Relaxed surfaces of Zr5Os4 (I-43m)

Miller indices refer to the conventional cell with roughly a = 13.1 Å. A slab's termination, or an adsorbate's site, needn't be the most stable one. Unless it was free, the lattice is the bulk crystal's, which may come from another functional.

A (110) slab (56 Os and 70 Zr atoms), relaxed in r2SCAN with the first 63 atoms held:
126
Lattice="11.4167 0 0 -3.8056 10.7638 0 0 0 32.941" pbc="T T F"
Os 6.682 5.401 13.729
Os 2.864 8.1 13.729
Zr 5.737 8.113 13.706
Zr 0.019 0.027 13.797
Os 2.876 0.019 13.823
Zr 5.708 0 13.776
Os -0.941 2.718 13.823
Zr 1.931 2.731 13.846
Os 4.755 2.693 13.781
Zr 7.611 2.691 13.776
Zr -1.903 5.382 13.776
Os 0.954 5.381 13.781
Zr 3.824 5.409 13.755
Zr 0 8.073 13.776
Os 8.56 8.075 13.772
Os 4.76 10.763 13.772
Zr 5.83 3.951 15.958
Zr 1.782 6.813 15.958
Os 0.954 1.35 16.108
Zr 3.824 1.314 16.119
Os 6.682 1.295 16.099
Zr 9.514 1.345 16.107
Zr -0.036 4.044 16.119
Os 8.559 4.038 16.11
Os -1.006 6.732 16.099
Zr 7.609 6.747 16.073
Os 4.78 6.76 16.05
Zr -1.903 9.418 16.107
Os 0.954 9.415 16.11
Zr 3.824 9.423 16.073
Os 6.682 9.45 16.067
Zr 3.146 4.449 16.822
Zr 0 0 18.437
Zr 1.782 2.52 18.437
Os 4.78 2.626 18.437
Zr 7.609 2.652 18.437
Os 10.411 2.683 18.437
Os 0.882 5.382 18.437
Zr 5.784 5.382 18.437
Zr 9.428 5.382 18.437
Zr 3.146 7.247 18.437
Zr -0.036 8.058 18.437
Os 8.559 8.069 18.437
Zr 5.83 8.244 18.437
Os -0.941 10.709 18.437
Zr 1.931 10.683 18.437
Os 4.755 10.759 18.437
Zr 3.146 4.449 20.053
Os 0.954 1.35 20.766
Zr 3.824 1.314 20.755
Os 6.682 1.295 20.775
Zr 9.514 1.345 20.768
Zr -0.036 4.044 20.755
Os 8.559 4.038 20.764
Os -1.006 6.732 20.775
Zr 7.609 6.747 20.801
Os 4.78 6.76 20.824
Zr -1.903 9.418 20.768
Os 0.954 9.415 20.764
Zr 3.824 9.423 20.801
Os 6.682 9.45 20.807
Zr 5.83 3.951 20.916
Zr 1.782 6.813 20.916
Zr 7.044 9.961 7.591
Zr 10.755 1.826 8.92
Zr -1.863 10.749 8.92
Zr 2.076 2.935 9.045
Zr 5.534 7.826 9.039
Zr 7.426 2.718 9.087
Zr 3.798 5.371 9.097
Zr 9.502 5.364 9.124
Zr 0.088 7.907 9.087
Zr 1.89 10.746 9.124
Os 8.741 0.025 9.267
Os 4.731 2.65 9.327
Os 0.921 5.344 9.327
Os 6.698 5.319 9.324
Os 2.782 8.088 9.324
Os -2.89 8.249 9.267
Zr 6.931 9.801 10.741
Os 6.635 1.329 11.438
Zr 3.79 1.35 11.431
Zr 0.009 4.023 11.431
Os 8.581 4.037 11.433
Os -0.959 6.698 11.438
Os 4.758 6.729 11.443
Zr 7.612 6.701 11.416
Os 0.945 9.436 11.433
Zr 3.78 9.41 11.416
Os 0.944 1.335 11.47
Zr 5.696 4.037 11.455
Os 2.865 4.052 11.482
Zr 1.907 6.716 11.455
Zr 9.416 1.469 11.558
Zr -1.754 9.367 11.558
Zr 1.927 2.726 23.046
Os 2.859 0.018 23.068
Zr 5.708 0.014 23.107
Os -0.936 2.702 23.068
Os 4.776 2.694 23.067
Zr 7.646 2.669 23.13
Zr -1.89 5.386 23.107
Os 0.948 5.401 23.067
Zr 3.835 5.424 23.137
Os 6.692 5.395 23.131
Zr -0.032 8.099 23.13
Os 2.856 8.108 23.131
Os 8.545 8.097 23.116
Os 4.786 10.755 23.116
Zr 5.744 8.123 23.214
Zr 7.609 10.761 23.157
Os 6.675 1.346 25.213
Os 0.986 1.395 25.161
Os 2.859 4.044 25.173
Os 8.589 4.031 25.213
Os -0.956 6.742 25.213
Os 4.754 6.723 25.217
Os 0.937 9.442 25.213
Zr 3.818 1.379 25.431
Zr 9.553 1.442 25.393
Zr 5.72 4.017 25.45
Zr 0.027 4.059 25.431
Zr 7.628 6.626 25.408
Zr 1.881 6.732 25.45
Zr 3.705 9.4 25.408
Zr -1.825 9.487 25.393

A (321) slab (84 Os and 105 Zr atoms), relaxed in r2SCAN with the first 77 atoms held:
189
Lattice="11.4167 0 0 -3.8056 28.4783 0 0 0 25.1415" pbc="T T F"
Zr 1.931 0.941 10.509
Os 4.755 1.012 10.484
Zr 7.611 1.017 10.483
Os 10.476 0.966 10.501
Os 6.605 8.143 10.488
Os 0.974 8.186 10.525
Zr 3.804 8.166 10.508
Zr 0 15.256 10.483
Os 8.56 15.257 10.478
Os 4.753 22.378 10.485
Zr 7.575 22.387 10.492
Zr -0.659 5.75 10.553
Zr 9.393 8.266 10.595
Zr -0.659 23 11.023
Zr 7.575 5.597 11.349
Zr 3.824 12.732 11.335
Os 6.682 12.716 11.313
Zr 2.024 27.115 11.308
Os 4.753 5.595 11.36
Os 0.954 12.714 11.368
Zr 9.514 12.714 11.364
Zr 0.019 19.807 11.386
Os 2.876 19.783 11.373
Zr 5.708 19.833 11.364
Os 8.566 19.837 11.363
Os 4.753 26.949 11.365
Zr 7.575 26.939 11.368
Zr 2.024 5.562 11.532
Zr -0.659 26.173 11.634
Zr 0.019 3.017 12.243
Zr 5.708 3.051 12.244
Os 8.566 3.055 12.242
Os 4.755 10.175 12.248
Zr 7.611 10.171 12.244
Zr -1.903 17.29 12.244
Os 0.954 17.288 12.248
Zr 3.824 17.284 12.211
Os 6.682 17.307 12.197
Os -2.923 24.41 12.244
Zr 1.978 24.41 12.244
Zr 5.623 24.41 12.244
Os 2.876 3.006 12.268
Os -0.941 10.212 12.28
Zr 1.931 10.232 12.297
Zr 1.782 14.78 12.957
Os 0.954 0.505 13.123
Zr 9.514 0.509 13.125
Zr 5.708 7.628 13.125
Os 8.566 7.626 13.122
Zr 0.019 7.66 13.136
Os -1.006 14.749 13.117
Os 4.78 14.76 13.061
Zr 7.609 14.755 13.087
Os 0.974 21.806 13.147
Zr 3.804 21.831 13.138
Os 6.605 21.859 13.128
Zr 3.824 0.524 13.155
Os 6.682 0.551 13.153
Os 2.876 7.661 13.164
Zr -2.024 21.705 13.181
Zr 9.542 5.101 13.927
Zr 5.83 12.075 13.894
Os 0.949 5.086 14.001
Zr 3.806 5.085 14.006
Os 6.67 5.096 13.953
Zr -0.036 12.216 14.016
Os 8.559 12.208 14.008
Zr 1.931 19.248 14.032
Os -0.941 19.273 14.024
Os 4.755 19.32 14.008
Zr 7.611 19.325 14.006
Os 0.974 26.493 14.049
Zr 3.804 26.473 14.031
Os 6.605 26.45 14.012
Zr -0.659 24.057 14.076
Zr -2.024 26.574 14.118
Zr 3.146 12.829 14.547
Zr -0.373 4.817 7.571
Zr 2.28 9.264 7.766
Zr 5.691 1.587 7.943
Zr 0.008 22.755 7.878
Zr -0.002 1.365 7.971
Zr 7.52 8.673 8.003
Zr -1.756 15.737 8.024
Zr 3.79 15.743 7.99
Os 3.147 22.668 8.037
Zr 5.741 22.876 7.957
Os 8.784 1.274 8.078
Zr -0.327 7.749 8.125
Os -2.583 22.591 8.146
Os 3.038 1.42 8.179
Os 4.826 8.445 8.16
Os 1.141 15.634 8.158
Zr 2.218 6.227 8.455
Zr 3.928 20.212 8.631
Zr 0.074 27.44 8.624
Zr 5.711 6.032 8.73
Zr 1.896 13.181 8.685
Zr -1.886 20.221 8.743
Zr 5.713 27.335 8.68
Zr 7.584 13.136 8.757
Os 2.837 27.635 8.843
Os 8.701 6.209 8.931
Os -1.04 13.32 8.904
Os 4.698 13.326 8.928
Os 0.831 20.431 8.915
Os 6.645 20.417 8.929
Os -2.856 27.534 8.93
Zr -2.283 24.958 9.085
Zr 3.676 24.945 9.379
Zr 9.262 3.402 9.469
Zr -0.077 10.719 9.534
Zr 5.6 10.721 9.485
Zr 1.831 17.815 9.502
Zr 3.723 3.543 9.566
Os 0.782 3.616 9.58
Zr 7.505 17.83 9.57
Os 6.485 3.535 9.7
Os 8.444 10.643 9.668
Os -1.074 17.716 9.681
Os 4.66 17.725 9.692
Os 6.446 24.866 9.717
Os 2.764 10.727 9.761
Os 0.773 24.837 9.835
Zr 2.079 22.174 10.339
Zr 5.742 15.265 10.411
Os 2.853 15.271 10.498
Os 10.473 2.554 14.808
Zr 5.811 16.915 14.779
Os 4.795 2.538 14.924
Zr 7.606 2.549 14.889
Zr 1.873 2.562 14.85
Zr 3.774 9.645 14.928
Os 6.626 9.613 14.867
Zr 9.487 9.629 14.857
Os 0.933 9.659 14.86
Zr -0.082 16.765 14.894
Os 8.529 16.756 14.85
Os 4.767 23.9 14.853
Zr 7.562 23.919 14.856
Zr 2.06 23.857 15.074
Zr 3.002 16.216 15.292
Os -0.837 7.135 15.646
Os 3.003 0.103 15.732
Os 8.668 0.083 15.67
Os 4.88 7.113 15.694
Os 3.009 21.332 15.736
Os -2.725 21.429 15.684
Zr 7.705 7.055 15.834
Os 1.234 14.286 15.807
Zr 0.056 0.035 15.893
Zr 5.845 0.012 15.864
Zr 1.99 7.065 15.862
Zr -1.865 14.189 15.909
Zr 0.089 21.325 15.866
Zr 5.824 21.343 15.889
Zr 6.028 14.2 15.954
Os 8.633 4.485 16.369
Os 4.752 11.863 16.416
Os 1.132 18.634 16.449
Os -2.746 25.818 16.437
Os 2.952 4.472 16.451
Os -1.023 11.528 16.458
Os 6.741 18.776 16.459
Os 2.941 25.938 16.492
Zr 5.76 4.644 16.582
Zr -0.023 4.66 16.661
Zr 7.666 11.614 16.716
Zr -1.897 18.914 16.667
Zr 3.868 18.954 16.714
Zr 0.02 26.048 16.718
Zr 5.706 26.035 16.676
Zr 1.609 11.569 16.82
Os 0.74 2.215 17.186
Os 2.61 9.218 17.236
Os 8.315 9.23 17.227
Os 4.76 16.163 17.172
Os -1.206 16.443 17.241
Os 0.7 23.546 17.16
Os 6.497 23.578 17.209
Zr 9.505 2.097 17.344
Zr 3.632 2.085 17.351
Zr -0.063 9.012 17.411
Zr 5.707 9.038 17.401
Zr -1.892 23.409 17.376
Zr 3.92 23.435 17.448
Zr 7.625 16.479 17.476
Zr 3.398 13.987 17.664
Zr 1.394 16.54 17.841

A (211) slab (56 Os and 70 Zr atoms), relaxed in r2SCAN with the first 48 atoms held:
126
Lattice="11.4167 0 0 0 18.6434 0 0 0 25.6328" pbc="T T F"
Zr 7.63 2.318 11.334
Os 10.487 2.338 11.315
Zr 7.63 16.326 11.334
Os 10.487 16.306 11.315
Zr 1.903 2.33 11.365
Os 4.76 2.329 11.369
Os 4.78 6.935 11.398
Zr 7.609 6.958 11.384
Os 10.411 6.984 11.369
Os 4.78 11.708 11.398
Zr 7.609 11.686 11.384
Os 10.411 11.659 11.369
Zr 1.903 16.313 11.365
Os 4.76 16.314 11.369
Zr 1.782 6.843 11.451
Zr 1.782 11.801 11.451
Zr 3.146 9.322 11.885
Zr 5.587 0 12.539
Os 8.586 0 12.645
Os 2.8 0 12.702
Zr 11.415 0 12.672
Os 2.864 4.614 12.738
Zr 0 4.661 12.711
Os 8.56 4.657 12.713
Os 8.559 9.322 12.707
Zr 11.381 9.322 12.696
Zr 0 13.983 12.711
Os 2.864 14.03 12.738
Os 8.56 13.987 12.713
Zr 5.737 4.591 12.751
Zr 5.737 14.052 12.751
Zr 5.83 9.322 12.882
Zr 9.635 2.479 13.97
Zr 9.635 16.165 13.97
Os 0.947 2.327 14.058
Zr 3.77 2.318 14.063
Os 0.954 6.994 14.053
Zr 3.824 6.958 14.061
Os 6.682 6.952 14.087
Zr 9.514 6.991 14.056
Os 0.954 11.649 14.053
Zr 3.824 11.686 14.061
Os 6.682 11.692 14.087
Zr 9.514 11.652 14.056
Os 0.947 16.316 14.058
Zr 3.77 16.326 14.063
Zr 6.952 1.615 14.469
Zr 6.952 17.028 14.469
Zr 2.04 0 7.593
Zr 6.055 6.368 8.46
Zr 6.055 12.276 8.46
Zr 0.002 2.431 8.735
Zr 0.002 16.212 8.735
Zr 5.589 2.291 8.752
Zr 11.305 6.952 8.834
Zr 11.305 11.692 8.834
Zr 5.589 16.352 8.752
Os 2.797 2.19 8.865
Os 2.797 16.453 8.865
Os 8.623 2.343 8.98
Os 8.572 7.026 9.001
Os 8.572 11.617 9.001
Os 8.623 16.3 8.98
Zr 3.51 7.78 9.171
Zr 3.51 10.863 9.171
Zr 6.17 9.322 9.664
Zr 9.481 0 9.854
Zr 3.716 4.631 9.928
Zr 9.42 4.648 9.946
Zr 3.716 14.012 9.928
Zr 9.42 13.995 9.946
Os 0.862 0 9.969
Zr 3.786 0 10.028
Os 6.547 0 10.002
Zr 9.466 9.322 9.982
Os 6.536 4.534 10.129
Os 0.84 4.712 10.108
Os 0.84 13.932 10.108
Os 6.536 14.109 10.129
Os 1.009 9.322 10.182
Zr 1.933 9.322 15.304
Zr 1.784 0 15.38
Os 4.79 0 15.408
Os 4.732 4.647 15.395
Zr 1.897 4.684 15.408
Zr 7.594 4.68 15.448
Os 10.442 4.707 15.386
Os 4.764 9.322 15.356
Zr 7.653 9.322 15.447
Os 10.465 9.322 15.353
Os 10.442 13.936 15.386
Zr 1.897 13.96 15.408
Os 4.732 13.997 15.395
Zr 7.594 13.963 15.448
Zr 9.947 0 15.844
Os 8.548 2.257 16.504
Os 8.548 16.386 16.504
Os 2.918 2.337 16.703
Os 2.992 7.021 16.657
Os 8.716 6.998 16.686
Os 2.992 11.623 16.657
Os 8.716 11.645 16.686
Os 2.918 16.306 16.703
Zr 0.085 2.436 16.813
Zr 0.083 7.016 16.778
Zr 5.766 7.008 16.811
Zr 0.083 11.628 16.778
Zr 5.766 11.635 16.811
Zr 0.085 16.207 16.813
Zr 5.567 2.467 16.977
Zr 5.567 16.177 16.977
Zr 7.297 0 17.492
Os 0.643 0 17.636
Os 0.922 9.322 17.688
Os 0.819 4.696 17.792
Os 6.468 4.707 17.834
Os 6.54 9.322 17.768
Os 0.819 13.948 17.792
Os 6.468 13.936 17.834
Zr 3.647 0 17.908
Zr 3.774 4.773 18.035
Zr 9.541 4.796 17.988
Zr 3.855 9.322 17.974
Zr 9.62 9.322 17.977
Zr 9.541 13.848 17.988
Zr 3.774 13.87 18.035

A (100) slab (56 Os and 70 Zr atoms), relaxed in r2SCAN with the first 48 atoms held:
126
Lattice="13.1829 0 0 0 13.1829 0 0 0 28.2818" pbc="T T F"
Zr 5.449 5.449 11.987
Zr 7.734 7.734 11.987
Os 8.267 1.609 12.521
Os 11.536 1.647 12.498
Os 1.676 1.676 12.455
Os 4.944 1.653 12.492
Os 1.653 4.944 12.492
Os 8.279 4.904 12.533
Os 11.573 4.915 12.521
Os 11.53 8.238 12.492
Os 1.609 8.267 12.521
Os 4.904 8.279 12.533
Os 1.647 11.536 12.498
Os 8.238 11.53 12.492
Os 11.507 11.507 12.455
Os 4.915 11.573 12.521
Zr 0 0 13.931
Zr 3.311 0.033 14.126
Zr 6.591 0 14.141
Zr 0.033 3.311 14.126
Zr 3.345 3.345 14.091
Zr 0 6.591 14.141
Zr 9.838 9.838 14.091
Zr 13.15 9.872 14.126
Zr 9.872 13.15 14.126
Zr 9.937 3.246 14.19
Zr 6.624 3.281 14.156
Zr 3.281 6.624 14.156
Zr 9.902 6.559 14.156
Zr 3.246 9.937 14.19
Zr 6.559 9.902 14.156
Zr 6.591 6.591 14.351
Os 1.688 1.688 15.749
Os 11.495 11.495 15.749
Os 8.244 1.647 15.79
Os 4.982 1.676 15.761
Os 4.944 4.944 15.784
Os 8.267 4.915 15.827
Os 11.536 4.938 15.79
Os 1.676 4.982 15.761
Os 1.647 8.244 15.79
Os 8.238 8.238 15.784
Os 11.507 8.201 15.761
Os 4.915 8.267 15.827
Os 4.938 11.536 15.79
Os 8.201 11.507 15.761
Zr 12.041 1.142 16.294
Zr 1.142 12.041 16.294
Zr 0 0 7.684
Zr 9.883 0.123 7.705
Zr 13.06 3.3 7.705
Zr 3.396 3.396 7.73
Zr 9.787 9.787 7.73
Zr 0.123 9.883 7.705
Zr 3.3 13.06 7.705
Zr 6.591 0 7.763
Zr 0 6.591 7.763
Os 1.668 1.668 9.114
Os 11.515 11.515 9.114
Os 4.807 1.606 9.156
Os 11.61 1.573 9.199
Os 1.606 4.807 9.156
Zr 7.712 5.471 9.176
Zr 5.471 7.712 9.176
Os 11.576 8.376 9.156
Os 1.573 11.61 9.199
Os 8.376 11.576 9.156
Os 8.233 1.483 9.274
Os 11.7 4.95 9.274
Os 1.483 8.233 9.274
Os 4.95 11.7 9.274
Os 5.034 5.034 9.472
Os 8.149 8.149 9.472
Zr 6.654 3.107 10.747
Zr 9.885 3.298 10.703
Zr 10.076 6.529 10.747
Zr 3.107 6.654 10.747
Zr 3.298 9.885 10.703
Zr 6.529 10.076 10.747
Zr 0 0 10.833
Zr 3.302 0 10.873
Zr 6.591 0 10.902
Zr 9.881 0 10.873
Zr 0 3.302 10.873
Zr 3.296 3.296 10.851
Zr 0 6.591 10.902
Zr 0 9.881 10.873
Zr 9.887 9.887 10.851
Zr 6.588 3.295 17.407
Zr 9.876 3.307 17.43
Zr 3.295 6.588 17.407
Zr 9.888 6.595 17.407
Zr 3.307 9.876 17.43
Zr 6.595 9.888 17.407
Zr 3.509 0.034 17.528
Zr 3.297 3.297 17.537
Zr 0.034 3.509 17.528
Zr 6.591 6.591 17.48
Zr 13.149 9.674 17.528
Zr 9.886 9.886 17.537
Zr 9.674 13.149 17.528
Zr 6.591 0 17.571
Zr 0 6.591 17.571
Os 11.645 1.538 18.807
Os 1.538 11.645 18.807
Os 5.009 1.736 18.906
Os 1.736 5.009 18.906
Os 11.446 8.174 18.906
Os 8.174 11.446 18.906
Zr 1.13 1.13 19.036
Zr 12.052 12.052 19.036
Os 8.246 1.88 19.083
Os 11.303 4.937 19.083
Os 5.017 5.017 19.107
Os 1.88 8.246 19.083
Os 8.166 8.166 19.107
Os 4.937 11.303 19.083
Os 8.234 4.949 19.185
Os 4.949 8.234 19.185
Zr 6.523 3.214 20.547
Zr 9.984 3.198 20.533
Zr 3.214 6.523 20.547
Zr 9.969 6.66 20.547
Zr 3.198 9.984 20.533
Zr 6.66 9.969 20.547
Zr 6.591 6.591 20.63

A (110) slab (56 Os and 70 Zr atoms), relaxed in r2SCAN with the first 63 atoms held:
126
Lattice="11.4167 0 0 -3.8056 10.7638 0 0 0 32.028" pbc="T T F"
Zr 0.019 0.027 12.14
Os 2.876 0.019 12.114
Os -0.941 2.718 12.114
Zr 1.931 2.731 12.091
Zr 5.708 0 12.161
Os 4.755 2.693 12.157
Zr 7.611 2.691 12.161
Zr -1.903 5.382 12.161
Os 0.954 5.381 12.157
Zr 3.824 5.409 12.182
Os 6.682 5.401 12.208
Zr 0 8.073 12.161
Os 2.864 8.1 12.208
Zr 5.737 8.113 12.231
Os 8.56 8.075 12.165
Os 4.76 10.763 12.165
Zr 9.393 1.431 14.343
Zr -1.782 9.333 14.343
Os 0.974 1.378 14.435
Os 6.605 1.35 14.484
Zr 3.804 1.365 14.458
Zr 0.019 4.041 14.458
Zr 5.708 4.036 14.491
Os 8.566 4.033 14.494
Os 2.876 4.068 14.452
Os -0.929 6.677 14.484
Zr 1.903 6.727 14.491
Os 4.76 6.732 14.492
Zr 7.63 6.696 14.504
Os 0.947 9.42 14.494
Zr 3.77 9.426 14.504
Zr 6.952 9.831 15.206
Zr 1.978 0 16.822
Zr 5.623 0 16.822
Os 8.494 0 16.822
Zr -0.659 1.865 16.822
Os 4.753 2.687 16.822
Zr 7.575 2.676 16.822
Zr 2.024 2.862 16.822
Zr -1.874 5.301 16.822
Os 6.67 5.328 16.822
Os 0.949 5.377 16.822
Zr 3.806 5.382 16.822
Zr 5.587 7.901 16.822
Os -2.831 8.008 16.822
Zr -0.002 8.034 16.822
Os 2.8 8.064 16.822
Zr 6.952 9.831 18.437
Os 8.566 4.033 19.149
Zr 7.63 6.696 19.14
Os 0.947 9.42 19.149
Zr 3.77 9.426 19.14
Os 6.605 1.35 19.159
Os 0.974 1.378 19.208
Zr 3.804 1.365 19.186
Zr 0.019 4.041 19.186
Zr 5.708 4.036 19.152
Os 2.876 4.068 19.192
Os -0.929 6.677 19.159
Zr 1.903 6.727 19.152
Os 4.76 6.732 19.151
Zr 9.393 1.431 19.301
Zr -1.782 9.333 19.301
Zr 5.899 5.193 7.183
Zr 2.93 7.293 7.183
Zr 1.786 2.525 7.302
Zr 7.738 2.53 7.501
Zr 9.467 5.355 7.519
Zr -0.194 8.139 7.501
Zr 5.801 8.203 7.512
Zr 1.893 10.71 7.519
Zr 7.592 10.737 7.465
Os 2.804 0.025 7.709
Os -0.911 2.652 7.709
Os 8.499 8.005 7.722
Os 4.714 10.681 7.722
Os 4.9 2.807 7.764
Os 1.014 5.555 7.764
Zr 3.173 4.487 8.952
Os 6.674 1.306 9.849
Zr 9.537 1.324 9.837
Os 0.964 1.363 9.815
Zr 3.796 1.352 9.795
Zr 0.01 4.029 9.795
Os 8.572 4.047 9.812
Os -0.993 6.727 9.849
Zr 7.585 6.717 9.825
Zr -1.931 9.433 9.837
Os 0.958 9.43 9.812
Zr 3.804 9.39 9.825
Os 4.728 6.686 9.86
Os 6.661 9.42 9.872
Zr 5.851 3.98 9.964
Zr 1.802 6.843 9.964
Os 8.572 0.016 21.448
Os 6.657 5.41 21.449
Os -2.842 8.087 21.448
Os 2.882 8.08 21.449
Zr 5.735 8.111 21.434
Os 2.881 0.008 21.527
Os -0.953 2.719 21.527
Zr 1.928 2.726 21.508
Os 4.743 2.715 21.516
Zr 7.582 2.715 21.511
Os 0.979 5.377 21.516
Zr 3.811 5.389 21.529
Zr 9.493 5.41 21.479
Zr 0.032 8.054 21.511
Zr 1.936 10.753 21.479
Zr 0.039 0.055 21.56
Os 6.793 1.289 23.59
Os 8.51 4.069 23.595
Os 4.728 6.687 23.595
Os -1.049 6.835 23.59
Os 1 9.379 23.595
Os 6.676 9.441 23.554
Os 1.147 1.621 23.69
Zr 3.978 1.179 23.823
Zr -0.215 4.144 23.823
Zr 5.811 4.069 23.826
Zr 1.899 6.835 23.826
Zr 7.582 6.774 23.839
Zr 3.859 9.406 23.839
Zr 9.525 1.345 23.87
Zr -1.907 9.428 23.87
Zr 2.685 3.797 24.301

A (321) slab (84 Os and 105 Zr atoms), relaxed in r2SCAN with the first 78 atoms held:
189
Lattice="11.4167 0 0 -3.8056 28.4783 0 0 0 25.4237" pbc="T T F"
Zr 5.83 10.841 10.799
Zr 7.575 17.802 10.841
Zr 3.824 24.937 10.826
Os 6.682 24.921 10.804
Zr 3.824 3.534 10.877
Os 6.682 3.51 10.865
Os 0.954 3.564 10.855
Zr 9.514 3.56 10.855
Zr -0.036 10.666 10.86
Os 8.559 10.676 10.856
Os 4.753 17.8 10.851
Zr -1.903 24.919 10.855
Os 0.954 24.919 10.859
Zr 2.024 17.767 11.023
Zr 3.146 9.899 11.125
Zr 1.903 1.017 11.736
Os 4.76 1.015 11.74
Zr 7.63 1.011 11.703
Os 10.487 1.034 11.688
Os 0.882 8.137 11.736
Zr 5.784 8.137 11.736
Zr 9.428 8.137 11.736
Zr 0.019 15.222 11.734
Zr 5.708 15.256 11.736
Os 8.566 15.26 11.733
Os 4.755 22.38 11.739
Zr 7.611 22.376 11.736
Os 2.876 15.211 11.759
Os -0.941 22.417 11.771
Zr 1.931 22.437 11.789
Zr 1.782 26.985 12.448
Os 4.78 5.532 12.638
Zr 7.609 5.557 12.629
Os 10.411 5.586 12.619
Os 0.954 12.71 12.615
Zr 3.824 12.729 12.647
Zr 9.514 12.714 12.617
Os 6.682 12.756 12.644
Zr 5.708 19.833 12.617
Os 8.566 19.831 12.613
Zr 0.019 19.865 12.628
Os -1.006 26.954 12.608
Os 4.78 26.965 12.553
Zr 7.609 26.96 12.579
Zr 1.782 5.432 12.673
Os 2.876 19.866 12.655
Zr -1.874 17.306 13.418
Os 6.67 17.301 13.444
Zr 5.83 24.28 13.385
Os 2.864 3 13.515
Zr 5.737 2.975 13.524
Os 8.56 3.047 13.499
Zr 0 3.051 13.497
Os -1.006 10.177 13.503
Os 4.78 10.22 13.54
Zr 7.609 10.2 13.523
Os 0.949 17.291 13.493
Zr 3.806 17.29 13.497
Os -2.858 24.413 13.5
Zr -0.036 24.421 13.507
Zr 3.146 7.784 13.568
Zr 1.782 10.3 13.61
Zr 3.146 25.034 14.038
Zr 9.635 0.67 14.322
Os -0.929 14.75 14.328
Zr 7.63 14.766 14.35
Os 0.947 0.505 14.379
Zr 3.77 0.495 14.383
Zr -0.036 7.631 14.364
Os 8.559 7.629 14.375
Zr 1.903 14.748 14.378
Os 4.76 14.748 14.383
Zr 3.824 21.842 14.4
Os 6.682 21.818 14.388
Zr -1.903 21.867 14.378
Os 0.954 21.872 14.378
Zr 5.83 7.596 14.547
Zr 3.146 28.207 14.649
Zr -1.733 27.91 7.563
Zr -0.455 19.879 7.704
Zr 1.685 17.733 7.928
Zr 7.616 25.315 8.245
Zr 7.637 3.918 8.289
Zr 1.858 3.955 8.334
Zr 9.516 11.173 8.312
Zr 3.839 11.323 8.269
Zr 1.822 25.42 8.309
Os 6.885 11.05 8.446
Zr 5.748 18.235 8.367
Os -0.964 25.54 8.43
Os 4.89 3.869 8.529
Os 10.649 3.965 8.512
Os 4.875 25.237 8.512
Zr 1.523 8.687 8.647
Os 1.161 11.131 8.568
Os 8.765 18.336 8.551
Zr -1.99 15.531 8.948
Zr 5.687 1.414 9.039
Zr 7.655 8.629 8.999
Zr 5.672 22.802 9.029
Zr -0.098 1.513 9.081
Zr 3.893 15.629 9.116
Zr -0.032 22.937 9.098
Os 2.735 1.447 9.186
Os -2.955 23.002 9.24
Os 8.452 1.567 9.272
Os -1.084 8.725 9.291
Os 6.605 15.865 9.268
Os 2.743 22.954 9.312
Os 4.634 8.705 9.444
Os 0.974 15.873 9.378
Zr 5.806 5.925 9.75
Zr 7.529 13.27 9.849
Zr 5.646 27.459 9.775
Zr -0.173 6.146 9.868
Os 0.773 20.259 9.946
Zr 3.675 20.391 9.923
Os -2.914 27.457 9.912
Os 8.431 6.035 10.027
Os -1.057 13.198 10.036
Zr 1.876 13.171 9.987
Os 6.45 20.272 10.029
Zr -2.159 20.546 9.968
Os 2.771 27.413 9.98
Zr -0.01 27.476 9.966
Os 4.633 13.167 10.073
Zr -0.758 17.917 10.166
Zr 3.027 6.722 10.338
Os 6.665 5.03 15.224
Os 0.963 5.1 15.188
Zr 3.811 5.077 15.234
Zr -0.046 12.226 15.229
Os -0.974 19.299 15.177
Zr 1.842 19.336 15.224
Zr 7.61 19.28 15.24
Zr -2.044 26.428 15.22
Zr 9.505 5.092 15.251
Os 2.88 12.24 15.312
Os 8.534 12.237 15.259
Zr 5.736 12.253 15.265
Os 4.784 19.299 15.287
Os 1.105 26.457 15.403
Zr 6.114 26.356 15.661
Os 4.698 23.979 15.907
Os 8.611 16.768 16.001
Os 2.927 16.872 16.014
Os 4.88 2.549 16.054
Os 10.597 2.624 16.07
Os 1.109 9.734 16.091
Os 6.791 9.712 16.093
Zr 5.784 16.81 16.079
Os -0.855 23.943 16.057
Zr 7.682 2.531 16.241
Zr 9.641 9.602 16.213
Zr 0.051 16.76 16.224
Zr 2.01 2.544 16.262
Zr 3.928 9.706 16.298
Zr 1.849 23.584 16.337
Zr 7.767 23.76 16.267
Os 4.709 28.363 16.678
Os -0.858 7.022 16.815
Os 4.793 7.083 16.794
Os 0.969 14.151 16.809
Os 8.561 21.191 16.796
Os -0.984 28.321 16.805
Os 2.922 21.125 16.884
Zr 1.907 7.21 17.015
Zr -1.778 14.287 17.002
Zr 3.633 14.404 17.032
Zr 5.735 21.305 16.958
Zr 0.062 0.217 17.058
Zr 7.662 7.183 17.106
Zr -0.122 21.344 17.101
Zr 3.218 26.15 17.161
Zr 5.3 0.309 17.373
Os -3.314 26.131 17.431
Os 2.665 4.783 17.542
Os -1.033 11.76 17.545
Zr 6.583 14.177 17.512
Os 8.35 4.7 17.578
Os 0.673 18.936 17.562
Os 4.977 12.169 17.712
Zr -1.969 18.782 17.717
Zr 3.6 18.772 17.722
Zr -0.232 25.908 17.742
Zr 0.027 4.617 17.767
Zr 5.739 4.591 17.755
Zr 7.738 11.434 17.841
Zr 1.895 11.82 17.781
